Relaxed point defects in Pt5SnSb (P4/mmm)

Each is one defect in a periodic cell, named by the atoms that it adds and removes. Nearby atoms may have rearranged, and its site needn't be the most stable one. Unless it was free, the lattice is the bulk crystal's, which may come from another functional.

One Pt vacancy (Pt39Sb8Sn8), relaxed in r2SCAN:
55
Lattice="0 -8.0279 7.6424 -8.0279 0 7.6424 -16.0559 -16.0559 15.2848" pbc="T T T"
Sb -4.014 -4.014 3.821
Sb 0 -4.014 3.821
Sb -4.014 0 3.821
Pt -2.003 -4.022 5.627
Pt -4.022 -2.003 5.627
Pt -8.028 -8.028 7.642
Pt -4.079 -8.028 7.642
Sn -1.959 -6.069 7.642
Sn -6.026 -6.026 7.642
Pt -8.028 -4.079 7.642
Pt -4.014 -4.014 7.642
Sn -6.069 -1.959 7.642
Pt -8.028 -10.023 9.703
Pt -4.006 -10.031 9.658
Pt -10.023 -8.028 9.703
Pt -6.033 -8.028 9.703
Pt -8.028 -6.033 9.703
Pt -10.031 -4.006 9.658
Sb -12.042 -12.042 11.464
Sb -8.028 -12.042 11.464
Sb -12.042 -8.028 11.464
Sb -8.028 -8.028 11.54
Pt -10.031 -12.034 13.27
Pt -6.025 -12.034 13.27
Pt -12.034 -10.031 13.27
Pt -8.028 -10.03 13.342
Pt -10.03 -8.028 13.342
Pt -6.026 -8.028 13.342
Pt -12.034 -6.025 13.27
Pt -8.028 -6.026 13.342
Pt -11.976 -16.056 15.285
Sn -14.097 -14.097 15.285
Sn -10.03 -14.054 15.285
Pt -16.056 -11.976 15.285
Pt -12.042 -12.042 15.285
Sn -14.054 -10.03 15.285
Sn -9.987 -9.987 15.285
Pt -16.056 -18.058 17.228
Pt -18.058 -16.056 17.228
Pt -14.054 -16.056 17.228
Pt -16.056 -14.054 17.228
Pt -12.05 -18.059 17.3
Pt -12.05 -14.053 17.3
Pt -18.059 -12.05 17.3
Pt -14.053 -12.05 17.3
Sb -16.056 -16.056 19.029
Pt -14.053 -20.078 20.912
Pt -16.056 -18.051 20.867
Pt -18.051 -16.056 20.867
Pt -14.061 -16.056 20.867
Pt -20.078 -14.053 20.912
Pt -16.056 -14.061 20.867
Sn -18.058 -18.058 22.927
Pt -20.062 -22.08 24.942
Pt -22.08 -20.062 24.942
